Relaxed structures from a DFT study of the bcc W(110) / 7 C atoms per nm² / fcc Cu(111) junction

They can include metastable forms and reference structures, such as a clean host or a free molecule. Learned potentials proposed many of the starting structures, and made any amorphous part.

The stack (C7Cu90W69), relaxed in r2SCAN under constraints:
166
Lattice="8.8609 0 0 -2.2152 11.2346 0 0 0 33" pbc="T T F"
W 2.215 0 6.5
W 6.646 0 6.5
W 0 1.605 6.5
W 4.43 1.605 6.5
W 2.215 3.21 6.5
W 6.646 3.21 6.5
W 0 4.815 6.5
W 4.43 4.815 6.5
W 2.215 6.42 6.5
W 6.646 6.42 6.5
W 0 8.025 6.5
W 4.43 8.025 6.5
W 2.215 9.63 6.5
W 6.646 9.63 6.5
W 0 0 8.741
W 4.43 0 8.741
W 2.215 1.605 8.741
W 6.646 1.605 8.741
W 0 3.21 8.741
W 4.43 3.21 8.741
W 2.215 4.815 8.741
W 6.646 4.815 8.741
W 0 6.42 8.741
W 4.43 6.42 8.741
W 2.215 8.025 8.741
W 6.646 8.025 8.741
W 0 9.63 8.741
W 4.43 9.63 8.741
W 6.657 6.423 10.949
W 2.21 -0.001 10.989
W 0.002 1.602 11.001
W 4.427 1.598 10.999
W 2.222 3.199 10.976
W 6.643 3.199 10.993
W 0.007 4.811 10.971
W 4.434 4.806 10.968
W 2.214 6.428 10.97
W -0.001 8.036 10.987
W 4.428 8.037 10.973
W 2.211 9.629 11.009
W 6.639 9.639 10.983
W 4.425 11.232 11.005
W 4.529 6.433 13.14
W 8.827 0.004 13.249
W 2.204 1.612 13.235
W 6.637 1.6 13.232
W 2.267 4.837 13.152
W 6.631 4.822 13.154
W -0.033 6.397 13.202
W 6.656 8.049 13.211
W -0.013 9.658 13.228
W 4.427 0.013 13.26
W 0.003 3.236 13.251
W 4.446 3.201 13.284
W 2.19 7.975 13.266
W 4.405 9.574 13.258
C 2.994 6.323 14.561
C -0.619 4.939 14.814
C 0.106 3.79 15.446
W 4.323 4.848 15.419
W 6.725 6.463 15.419
W 2.139 0.085 15.5
W -0.217 1.536 15.46
W 4.665 1.666 15.55
W 2.122 3.145 15.455
W 6.726 3.558 15.535
W 0.021 8.198 15.462
W 6.602 9.544 15.499
W 2.124 9.758 15.508
W 4.408 10.971 15.501
W 1.292 5.823 15.593
W 4.001 7.838 15.627
C 6.68 1.644 16.365
C 1.886 7.826 16.433
C 2.868 1.647 16.626
C 5.879 7.937 16.576
Cu 1.156 1.662 17.818
Cu 0.972 4.181 17.829
Cu 5.475 4.173 17.829
Cu 3.109 5.41 17.776
Cu 7.604 5.373 17.811
Cu 5.265 6.581 17.845
Cu -1.341 7.89 17.81
Cu -1.191 10.394 17.826
Cu 7.77 0.414 17.878
Cu 3.342 3.006 17.936
Cu 0.915 9.161 17.882
Cu 5.308 9.228 17.906
Cu 3.225 10.404 17.912
Cu 3.351 0.343 17.967
Cu 7.729 2.869 17.956
Cu 0.855 6.689 17.992
Cu 5.548 1.668 18.068
Cu 3.095 7.904 18.065
Cu 6.872 4.15 19.946
Cu 4.612 5.393 19.92
Cu 6.834 6.649 19.931
Cu 6.861 9.166 19.94
Cu 0.276 0.426 19.953
Cu 4.689 0.419 20.045
Cu 2.491 1.677 19.993
Cu 0.275 2.893 19.955
Cu 4.685 2.921 20.02
Cu 2.429 4.169 19.959
Cu 0.191 5.385 19.952
Cu 2.398 6.644 20.026
Cu 0.169 7.922 19.985
Cu 4.64 7.902 19.988
Cu 2.403 9.179 20.016
Cu 0.226 10.413 19.978
Cu 4.669 10.419 19.98
Cu 6.933 1.657 20.057
Cu 1.687 0.424 22.043
Cu 1.682 2.919 22.043
Cu -0.54 4.156 22.027
Cu 3.885 4.172 22.04
Cu 1.659 5.405 22.046
Cu 6.095 5.411 22.012
Cu -0.552 6.651 22.031
Cu 3.889 6.656 22.046
Cu 6.11 7.911 22.031
Cu -0.548 9.162 22.043
Cu 3.891 9.158 22.046
Cu 6.118 10.408 22.036
Cu 6.12 0.415 22.073
Cu 3.898 1.672 22.076
Cu 8.349 1.664 22.062
Cu 6.116 2.923 22.06
Cu 1.66 7.909 22.056
Cu 1.672 10.406 22.067
Cu 3.126 0.427 24.105
Cu 7.556 0.427 24.105
Cu 0.911 1.676 24.105
Cu 5.341 1.676 24.105
Cu 3.126 2.924 24.105
Cu 7.556 2.924 24.105
Cu 0.911 4.172 24.105
Cu 5.341 4.172 24.105
Cu 3.126 5.42 24.105
Cu 7.556 5.42 24.105
Cu 0.911 6.669 24.105
Cu 5.341 6.669 24.105
Cu -1.304 7.917 24.105
Cu 3.126 7.917 24.105
Cu 0.911 9.165 24.105
Cu 5.341 9.165 24.105
Cu -1.304 10.414 24.105
Cu 3.126 10.414 24.105
Cu 0.144 0.427 26.17
Cu 4.574 0.427 26.17
Cu 2.359 1.676 26.17
Cu 6.79 1.676 26.17
Cu 0.144 2.924 26.17
Cu 4.574 2.924 26.17
Cu 2.359 4.172 26.17
Cu 6.79 4.172 26.17
Cu 0.144 5.42 26.17
Cu 4.574 5.42 26.17
Cu 2.359 6.669 26.17
Cu 6.79 6.669 26.17
Cu 0.144 7.917 26.17
Cu 4.574 7.917 26.17
Cu 2.359 9.165 26.17
Cu 6.79 9.165 26.17
Cu 0.144 10.414 26.17
Cu 4.574 10.414 26.17

The stack (C7Cu89W69), relaxed in r2SCAN under constraints:
165
Lattice="8.8609 0 0 -2.2152 11.2346 0 0 0 33" pbc="T T F"
W 2.215 0 6.5
W 6.646 0 6.5
W 0 1.605 6.5
W 4.43 1.605 6.5
W 2.215 3.21 6.5
W 6.646 3.21 6.5
W 0 4.815 6.5
W 4.43 4.815 6.5
W 2.215 6.42 6.5
W 6.646 6.42 6.5
W 0 8.025 6.5
W 4.43 8.025 6.5
W 2.215 9.63 6.5
W 6.646 9.63 6.5
W 0 0 8.741
W 4.43 0 8.741
W 2.215 1.605 8.741
W 6.646 1.605 8.741
W 0 3.21 8.741
W 4.43 3.21 8.741
W 2.215 4.815 8.741
W 6.646 4.815 8.741
W 0 6.42 8.741
W 4.43 6.42 8.741
W 2.215 8.025 8.741
W 6.646 8.025 8.741
W 0 9.63 8.741
W 4.43 9.63 8.741
W 2.213 0.002 10.977
W 6.641 -0.001 10.954
W -0.003 1.616 10.982
W 4.421 1.624 10.958
W 2.207 3.214 10.995
W 6.639 3.222 10.991
W -0.004 4.81 11.006
W 4.425 4.835 11.018
W 2.213 6.425 11.023
W 6.651 6.401 10.984
W 0.021 8.017 10.979
W 4.43 8.014 10.99
W 2.217 9.621 10.98
W 6.651 9.632 10.951
W 6.762 7.988 13.124
W 8.825 0.002 13.163
W 2.209 1.571 13.234
W 6.63 1.584 13.194
W 4.409 3.176 13.216
W 0.013 6.386 13.249
W -0.03 9.648 13.223
W 4.511 9.595 13.186
W 2.252 11.217 13.158
W -0.027 3.192 13.256
W 2.214 4.791 13.266
W 6.612 4.82 13.297
W 4.422 6.465 13.278
W 2.184 8.065 13.315
C 5.267 8.2 14.553
C 2.929 9.786 14.565
C -0.699 11.172 14.832
W 0.084 1.519 15.448
W 6.664 9.698 15.445
W 6.485 0.036 15.496
C 2.275 1.032 15.477
W 4.291 1.646 15.453
W 6.659 2.832 15.5
W 2.125 3.266 15.507
W 4.461 4.636 15.462
W -0.133 4.801 15.461
W 2.227 6.295 15.549
W -0.066 7.848 15.5
W 6.31 6.774 15.622
W 1.23 10.263 15.626
C 6.606 4.807 15.739
W 3.806 8.533 15.98
C 4.234 6.493 16.37
C 1.727 8.23 16.412
Cu 7.874 0.717 17.724
Cu 5.684 1.828 17.748
Cu 3.564 3.147 17.735
Cu 8.011 3.188 17.732
Cu 1.251 4.485 17.726
Cu 3.385 0.63 17.84
Cu 1.282 1.979 17.813
Cu 5.761 4.377 17.812
Cu -1.065 5.786 17.784
Cu -1.32 8.236 17.769
Cu 5.445 9.534 17.794
Cu 3.241 10.556 17.801
Cu -1.082 10.688 17.766
Cu 3.391 5.603 17.939
Cu 1.094 6.921 17.888
Cu 5.365 7.046 18.016
Cu 1.032 9.329 18.009
Cu 6.362 0.619 19.846
Cu 6.408 3.134 19.839
Cu 1.982 3.184 19.837
Cu -0.289 4.443 19.824
Cu 1.924 0.673 19.88
Cu -0.258 1.916 19.858
Cu 4.179 1.899 19.86
Cu 4.195 4.393 19.898
Cu 1.899 5.654 19.91
Cu 6.343 5.681 19.888
Cu -0.339 6.955 19.897
Cu 6.296 8.194 19.944
Cu -0.365 9.421 19.944
Cu 4.083 9.356 19.86
Cu 1.899 10.637 19.93
Cu 6.333 10.665 19.869
Cu 4.064 6.891 20.014
Cu 1.893 8.131 19.961
Cu 0.465 0.666 21.949
Cu 2.691 1.916 21.937
Cu 7.12 1.902 21.933
Cu 4.914 3.147 21.941
Cu 0.475 3.167 21.915
Cu 7.114 4.4 21.933
Cu 4.892 10.642 21.946
Cu 4.905 0.662 21.951
Cu 2.688 4.401 21.951
Cu 4.904 5.64 21.986
Cu 0.446 5.655 21.952
Cu 2.651 6.894 22.007
Cu 7.102 6.902 21.968
Cu 0.443 8.16 21.986
Cu 4.877 8.153 21.986
Cu -1.767 9.412 21.982
Cu 2.678 9.399 21.968
Cu 0.457 10.661 21.975
Cu 3.442 0.653 24.018
Cu 7.872 0.653 24.018
Cu 1.226 1.901 24.018
Cu 5.657 1.901 24.018
Cu 3.442 3.15 24.018
Cu 7.872 3.15 24.018
Cu 1.226 4.398 24.018
Cu 5.657 4.398 24.018
Cu -0.989 5.646 24.018
Cu 3.442 5.646 24.018
Cu 1.226 6.895 24.018
Cu 5.657 6.895 24.018
Cu -0.989 8.143 24.018
Cu 3.442 8.143 24.018
Cu 1.226 9.391 24.018
Cu 5.657 9.391 24.018
Cu -0.989 10.639 24.018
Cu 3.442 10.639 24.018
Cu 1.993 0.653 26.083
Cu 6.424 0.653 26.083
Cu -0.222 1.901 26.083
Cu 4.208 1.901 26.083
Cu 1.993 3.15 26.083
Cu 6.424 3.15 26.083
Cu -0.222 4.398 26.083
Cu 4.208 4.398 26.083
Cu 1.993 5.646 26.083
Cu 6.424 5.646 26.083
Cu -0.222 6.895 26.083
Cu 4.208 6.895 26.083
Cu 1.993 8.143 26.083
Cu 6.424 8.143 26.083
Cu -0.222 9.391 26.083
Cu 4.208 9.391 26.083
Cu 1.993 10.639 26.083
Cu 6.424 10.639 26.083

The stack (C7Cu90W69), relaxed in r2SCAN under constraints:
166
Lattice="8.8609 0 0 -2.2152 11.2346 0 0 0 33" pbc="T T F"
W 2.215 0 6.5
W 6.646 0 6.5
W 0 1.605 6.5
W 4.43 1.605 6.5
W 2.215 3.21 6.5
W 6.646 3.21 6.5
W 0 4.815 6.5
W 4.43 4.815 6.5
W 2.215 6.42 6.5
W 6.646 6.42 6.5
W 0 8.025 6.5
W 4.43 8.025 6.5
W 2.215 9.63 6.5
W 6.646 9.63 6.5
W 0 0 8.741
W 4.43 0 8.741
W 2.215 1.605 8.741
W 6.646 1.605 8.741
W 0 3.21 8.741
W 4.43 3.21 8.741
W 2.215 4.815 8.741
W 6.646 4.815 8.741
W 0 6.42 8.741
W 4.43 6.42 8.741
W 2.215 8.025 8.741
W 6.646 8.025 8.741
W 0 9.63 8.741
W 4.43 9.63 8.741
W 6.658 6.423 10.95
W 2.21 -0.001 10.988
W 0.002 1.602 10.999
W 4.427 1.598 10.998
W 2.221 3.199 10.975
W 6.643 3.2 10.994
W 0.006 4.812 10.972
W 4.434 4.807 10.968
W 2.214 6.428 10.97
W 0 8.037 10.988
W 4.428 8.037 10.973
W 2.211 9.629 11.009
W 6.64 9.638 10.982
W 4.426 11.231 11.004
W 4.531 6.436 13.141
W 8.828 0.002 13.247
W 2.204 1.612 13.231
W 6.637 1.6 13.229
W 0 3.237 13.249
W 2.264 4.839 13.151
W 6.63 4.825 13.158
W -0.033 6.398 13.208
W 6.659 8.047 13.215
W -0.012 9.658 13.229
W 4.428 0.011 13.255
W 4.445 3.202 13.281
W 2.193 7.977 13.268
W 4.409 9.571 13.258
C 2.989 6.323 14.553
C -0.624 4.943 14.821
W -0.21 1.539 15.45
W 2.119 3.151 15.441
C 0.105 3.796 15.444
W 4.322 4.853 15.421
W 6.724 6.471 15.433
W 2.142 0.087 15.496
W 4.654 1.656 15.525
W 6.722 3.562 15.539
W 0.027 8.202 15.475
W 6.606 9.543 15.505
W 2.128 9.76 15.504
W 4.413 10.963 15.499
W 1.297 5.83 15.599
W 3.977 7.813 15.663
C 6.677 1.64 16.32
C 1.896 7.832 16.452
C 2.863 1.659 16.62
C 5.866 7.946 16.579
Cu 1.163 1.694 17.807
Cu 1.024 4.22 17.836
Cu 5.52 4.229 17.831
Cu 7.646 5.424 17.83
Cu 3.147 5.463 17.779
Cu -1.34 7.926 17.821
Cu -1.189 10.429 17.826
Cu 7.78 0.45 17.863
Cu 7.766 2.925 17.945
Cu 3.382 3.049 17.88
Cu 5.288 6.626 17.899
Cu 0.924 9.2 17.883
Cu 5.318 9.259 17.914
Cu 3.245 10.45 17.911
Cu 3.369 0.377 17.959
Cu 5.569 1.731 18.025
Cu 0.884 6.738 18.006
Cu 3.099 7.968 18.107
Cu 8.495 1.698 19.947
Cu 1.818 2.954 19.936
Cu -0.409 4.211 19.949
Cu 4.028 4.224 19.938
Cu -0.475 9.172 19.946
Cu 1.806 0.431 19.958
Cu 6.259 0.445 19.996
Cu 4.031 1.714 19.992
Cu 6.252 2.975 20.011
Cu 1.779 5.448 19.955
Cu 6.211 5.454 19.97
Cu -0.499 6.701 19.992
Cu 3.967 6.686 20.013
Cu 6.167 7.934 19.976
Cu 3.989 9.197 20.047
Cu 1.794 10.417 19.994
Cu 6.218 10.434 19.962
Cu 1.713 7.944 20.076
Cu 4.769 0.449 22.047
Cu 0.339 0.45 22.032
Cu 2.551 1.694 22.03
Cu 7 1.703 22.041
Cu 0.346 2.953 22.029
Cu 2.557 4.192 22.022
Cu 6.995 4.205 22.043
Cu 0.333 5.447 22.034
Cu 4.765 5.437 22.046
Cu 6.968 9.188 22.037
Cu 0.325 10.428 22.038
Cu 4.77 2.953 22.051
Cu 2.54 6.68 22.062
Cu 6.965 6.694 22.055
Cu 0.303 7.942 22.071
Cu 4.757 7.934 22.07
Cu 2.541 9.19 22.074
Cu 4.769 10.442 22.064
Cu 3.314 0.441 24.105
Cu 7.744 0.441 24.105
Cu 1.099 1.689 24.105
Cu 5.529 1.689 24.105
Cu 3.314 2.938 24.105
Cu 7.744 2.938 24.105
Cu 1.099 4.186 24.105
Cu 5.529 4.186 24.105
Cu 3.314 5.434 24.105
Cu 7.744 5.434 24.105
Cu 1.099 6.682 24.105
Cu 5.529 6.682 24.105
Cu -1.116 7.931 24.105
Cu 3.314 7.931 24.105
Cu 1.099 9.179 24.105
Cu 5.529 9.179 24.105
Cu -1.116 10.427 24.105
Cu 3.314 10.427 24.105
Cu 1.866 0.441 26.17
Cu 6.296 0.441 26.17
Cu 4.081 1.689 26.17
Cu 8.511 1.689 26.17
Cu 1.866 2.938 26.17
Cu 6.296 2.938 26.17
Cu -0.35 4.186 26.17
Cu 4.081 4.186 26.17
Cu 1.866 5.434 26.17
Cu 6.296 5.434 26.17
Cu -0.35 6.682 26.17
Cu 4.081 6.682 26.17
Cu 1.866 7.931 26.17
Cu 6.296 7.931 26.17
Cu -0.35 9.179 26.17
Cu 4.081 9.179 26.17
Cu 1.866 10.427 26.17
Cu 6.296 10.427 26.17

The stack (C7Cu90W69), relaxed in r2SCAN under constraints:
166
Lattice="8.8609 0 0 -2.2152 11.2346 0 0 0 33" pbc="T T F"
W 2.215 0 6.5
W 6.646 0 6.5
W 0 1.605 6.5
W 4.43 1.605 6.5
W 2.215 3.21 6.5
W 6.646 3.21 6.5
W 0 4.815 6.5
W 4.43 4.815 6.5
W 2.215 6.42 6.5
W 6.646 6.42 6.5
W 0 8.025 6.5
W 4.43 8.025 6.5
W 2.215 9.63 6.5
W 6.646 9.63 6.5
W 0 0 8.741
W 4.43 0 8.741
W 2.215 1.605 8.741
W 6.646 1.605 8.741
W 0 3.21 8.741
W 4.43 3.21 8.741
W 2.215 4.815 8.741
W 6.646 4.815 8.741
W 0 6.42 8.741
W 4.43 6.42 8.741
W 2.215 8.025 8.741
W 6.646 8.025 8.741
W 0 9.63 8.741
W 4.43 9.63 8.741
W 6.651 0.007 11.028
W -0.027 1.611 11.004
W 4.442 1.599 10.996
W 2.213 3.218 10.967
W 6.647 3.196 10.999
W 0.002 4.811 10.966
W 4.425 4.805 10.963
W 2.219 6.42 10.97
W 6.643 6.426 10.975
W -0.002 8.042 10.958
W 4.442 8.03 10.978
W 2.227 9.626 11.011
W 6.644 9.638 10.991
W 0.004 11.226 10.972
W 2.088 1.602 13.09
W -0.031 6.434 13.14
W 4.427 3.164 13.246
W 2.283 4.828 13.216
W 6.562 4.797 13.151
W 4.471 6.417 13.165
W 2.223 7.969 13.211
W 6.657 8.053 13.238
W 0.036 9.623 13.233
W 4.462 0.023 13.269
W 0.019 3.304 13.276
W 4.439 9.61 13.274
W 6.652 11.183 13.267
W 6.712 1.636 13.374
C 3.531 1.541 14.501
C -0.706 5.008 14.515
C 2.973 6.302 14.862
W 6.745 6.446 15.389
W 0.04 8.063 15.442
W 0.146 1.474 15.481
W 2.353 3.056 15.49
W 4.435 4.871 15.478
C 2.151 7.349 15.529
W 4.412 7.88 15.484
W 2.25 9.478 15.474
W 0.259 11.21 15.489
C 6.973 1.702 15.646
W 0.996 5.448 15.583
W 6.721 9.579 15.552
W 4.43 10.938 15.608
W 4.966 1.957 15.837
W 7.265 3.682 15.803
C 0.458 3.438 16.348
C 4.588 0.024 16.523
Cu 1.639 7.608 17.63
Cu 6.015 5.236 17.713
Cu -0.621 6.477 17.685
Cu 5.966 7.763 17.674
Cu 1.241 0.173 17.793
Cu 3.699 3.827 17.762
Cu 3.855 6.392 17.802
Cu -0.765 8.962 17.798
Cu 3.718 8.984 17.817
Cu 3.474 1.368 17.913
Cu 1.346 10.108 17.912
Cu 5.767 10.257 17.898
Cu 7.923 1.494 17.964
Cu 1.376 2.615 17.961
Cu 1.654 5.146 18.048
Cu 5.751 0.289 18.114
Cu 5.888 2.87 18.107
Cu -0.637 4.047 18.101
Cu 6.708 6.463 19.844
Cu 0.064 7.705 19.842
Cu 4.488 5.139 19.886
Cu 4.488 7.689 19.881
Cu 2.241 8.916 19.902
Cu 6.654 8.944 19.901
Cu -0.044 10.182 19.949
Cu 8.818 0.205 19.981
Cu 2.165 1.405 19.995
Cu 4.397 2.639 20.001
Cu 2.257 3.889 20.015
Cu 0.088 5.249 20.036
Cu 2.31 6.46 19.951
Cu 4.414 10.188 20.01
Cu 4.353 0.159 20.06
Cu 6.621 1.461 20.076
Cu 0.005 2.688 20.055
Cu 6.706 3.999 20.059
Cu 1.442 0.172 22.048
Cu 3.693 3.944 22.046
Cu 5.893 5.215 22.033
Cu -0.759 6.447 22.015
Cu 3.698 6.431 22.009
Cu 1.454 7.665 22.006
Cu 5.891 7.681 21.993
Cu -0.763 8.909 22.004
Cu 3.664 8.908 22.022
Cu 1.439 10.14 22.048
Cu 5.884 10.161 22.043
Cu 5.869 0.18 22.077
Cu 3.655 1.434 22.069
Cu 8.101 1.432 22.078
Cu 1.468 2.679 22.073
Cu 5.884 2.707 22.067
Cu -0.74 3.948 22.082
Cu 1.492 5.188 22.058
Cu 2.91 0.191 24.101
Cu 7.34 0.191 24.101
Cu 0.695 1.439 24.101
Cu 5.125 1.439 24.101
Cu 2.91 2.687 24.101
Cu 7.34 2.687 24.101
Cu 0.695 3.935 24.101
Cu 5.125 3.935 24.101
Cu 2.91 5.184 24.101
Cu 7.34 5.184 24.101
Cu 0.695 6.432 24.101
Cu 5.125 6.432 24.101
Cu 2.91 7.68 24.101
Cu 7.34 7.68 24.101
Cu 0.695 8.929 24.101
Cu 5.125 8.929 24.101
Cu -1.521 10.177 24.101
Cu 2.91 10.177 24.101
Cu 4.358 0.191 26.166
Cu 8.789 0.191 26.166
Cu 2.143 1.439 26.166
Cu 6.574 1.439 26.166
Cu -0.072 2.687 26.166
Cu 4.358 2.687 26.166
Cu 2.143 3.935 26.166
Cu 6.574 3.935 26.166
Cu -0.072 5.184 26.166
Cu 4.358 5.184 26.166
Cu 2.143 6.432 26.166
Cu 6.574 6.432 26.166
Cu -0.072 7.68 26.166
Cu 4.358 7.68 26.166
Cu 2.143 8.929 26.166
Cu 6.574 8.929 26.166
Cu -0.072 10.177 26.166
Cu 4.358 10.177 26.166

The stack (C7Cu90W69), relaxed in r2SCAN under constraints:
166
Lattice="8.8609 0 0 -2.2152 11.2346 0 0 0 33" pbc="T T F"
W 2.215 0 6.5
W 6.646 0 6.5
W 0 1.605 6.5
W 4.43 1.605 6.5
W 2.215 3.21 6.5
W 6.646 3.21 6.5
W 0 4.815 6.5
W 4.43 4.815 6.5
W 2.215 6.42 6.5
W 6.646 6.42 6.5
W 0 8.025 6.5
W 4.43 8.025 6.5
W 2.215 9.63 6.5
W 6.646 9.63 6.5
W 0 0 8.741
W 4.43 0 8.741
W 2.215 1.605 8.741
W 6.646 1.605 8.741
W 0 3.21 8.741
W 4.43 3.21 8.741
W 2.215 4.815 8.741
W 6.646 4.815 8.741
W 0 6.42 8.741
W 4.43 6.42 8.741
W 2.215 8.025 8.741
W 6.646 8.025 8.741
W 0 9.63 8.741
W 4.43 9.63 8.741
W 6.628 0.008 10.927
W 6.646 9.625 10.944
W 2.222 0.004 10.966
W 0.007 1.631 10.963
W 4.436 1.607 10.978
W 2.223 3.205 11.007
W 6.655 3.226 10.992
W 0.006 4.812 11.013
W 4.437 4.818 11.012
W 2.213 6.417 11.01
W 6.645 6.407 11.003
W -0.007 8.011 10.978
W 4.424 8.007 10.98
W 2.208 9.615 10.979
W 8.766 0.014 13.072
W 4.436 9.607 13.132
W 6.671 1.655 13.176
W 4.444 3.194 13.244
W 2.233 4.812 13.245
W 6.643 8.024 13.207
W -0.024 9.647 13.173
W 2.271 11.229 13.208
W 2.24 1.549 13.255
W 0.042 3.192 13.295
W 6.658 4.804 13.312
W -0.006 6.407 13.257
W 4.417 6.446 13.287
W 2.173 8.055 13.26
C -0.845 11.178 14.53
W 6.772 0.067 15.318
C 2.627 10.863 15.301
W 6.779 9.678 15.416
W 4.4 1.679 15.549
W 2.266 3.327 15.518
W -0.012 4.814 15.498
W 2.308 6.271 15.521
W 6.42 6.764 15.511
W -0.018 7.901 15.496
W 3.952 8.53 15.521
W 0.376 1.508 15.551
W 4.655 4.548 15.556
C 6.743 4.789 15.632
C 1.942 8.391 15.61
W 6.85 2.778 15.654
C 4.367 6.566 15.656
W 0.724 10.551 15.707
C 2.486 1.386 16.391
C 5.067 9.787 16.667
Cu 1.377 8.529 17.742
Cu 5.76 1.058 17.842
Cu 1.045 3.525 17.847
Cu 3.244 4.749 17.82
Cu 1.073 5.999 17.822
Cu -1.037 7.153 17.839
Cu 5.762 8.396 17.843
Cu -0.811 9.652 17.811
Cu 7.909 2.211 17.942
Cu 5.507 3.457 17.915
Cu 7.686 4.668 17.893
Cu 5.858 11.054 17.863
Cu 1.328 0.936 17.981
Cu 3.384 2.311 17.97
Cu 5.534 5.929 17.983
Cu 3.43 7.209 17.956
Cu 3.54 9.78 17.969
Cu 1.373 11.048 18.124
Cu 1.934 4.74 19.948
Cu 1.968 7.221 19.933
Cu -0.189 8.454 19.909
Cu 6.467 9.727 19.934
Cu -0.195 0.995 19.997
Cu 4.254 1.056 20.032
Cu 1.976 2.265 20
Cu 6.424 2.268 19.983
Cu -0.257 3.501 20.001
Cu 4.163 3.535 20
Cu 6.377 4.728 20.01
Cu -0.264 5.965 19.953
Cu 4.154 5.978 20.005
Cu 6.418 7.221 19.95
Cu 4.245 8.469 19.98
Cu 2.043 9.702 19.996
Cu -0.206 10.956 20.028
Cu 4.243 11.013 19.977
Cu 7.193 1.001 22.046
Cu 2.743 5.986 22.041
Cu 7.189 5.993 22.042
Cu 0.544 7.231 22.02
Cu 4.981 7.235 22.044
Cu -1.659 8.485 22.014
Cu 2.769 8.472 22.042
Cu 0.555 9.718 22.043
Cu 4.985 9.734 22.031
Cu 2.762 0.993 22.054
Cu 0.544 2.247 22.053
Cu 4.979 2.264 22.063
Cu 2.75 3.501 22.057
Cu 7.187 3.496 22.065
Cu 0.54 4.745 22.05
Cu 4.967 4.751 22.066
Cu -1.672 10.975 22.059
Cu 2.766 10.98 22.052
Cu 1.312 0.992 24.105
Cu 5.743 0.992 24.105
Cu 3.528 2.241 24.105
Cu 7.958 2.241 24.105
Cu 1.312 3.489 24.105
Cu 5.743 3.489 24.105
Cu -0.903 4.737 24.105
Cu 3.528 4.737 24.105
Cu 1.312 5.985 24.105
Cu 5.743 5.985 24.105
Cu -0.903 7.234 24.105
Cu 3.528 7.234 24.105
Cu 1.312 8.482 24.105
Cu 5.743 8.482 24.105
Cu -0.903 9.73 24.105
Cu 3.528 9.73 24.105
Cu 1.312 10.979 24.105
Cu 5.743 10.979 24.105
Cu -0.136 0.992 26.17
Cu 4.294 0.992 26.17
Cu 2.079 2.241 26.17
Cu 6.51 2.241 26.17
Cu -0.136 3.489 26.17
Cu 4.294 3.489 26.17
Cu 2.079 4.737 26.17
Cu 6.51 4.737 26.17
Cu -0.136 5.985 26.17
Cu 4.294 5.985 26.17
Cu 2.079 7.234 26.17
Cu 6.51 7.234 26.17
Cu -0.136 8.482 26.17
Cu 4.294 8.482 26.17
Cu 2.079 9.73 26.17
Cu 6.51 9.73 26.17
Cu -0.136 10.979 26.17
Cu 4.294 10.979 26.17
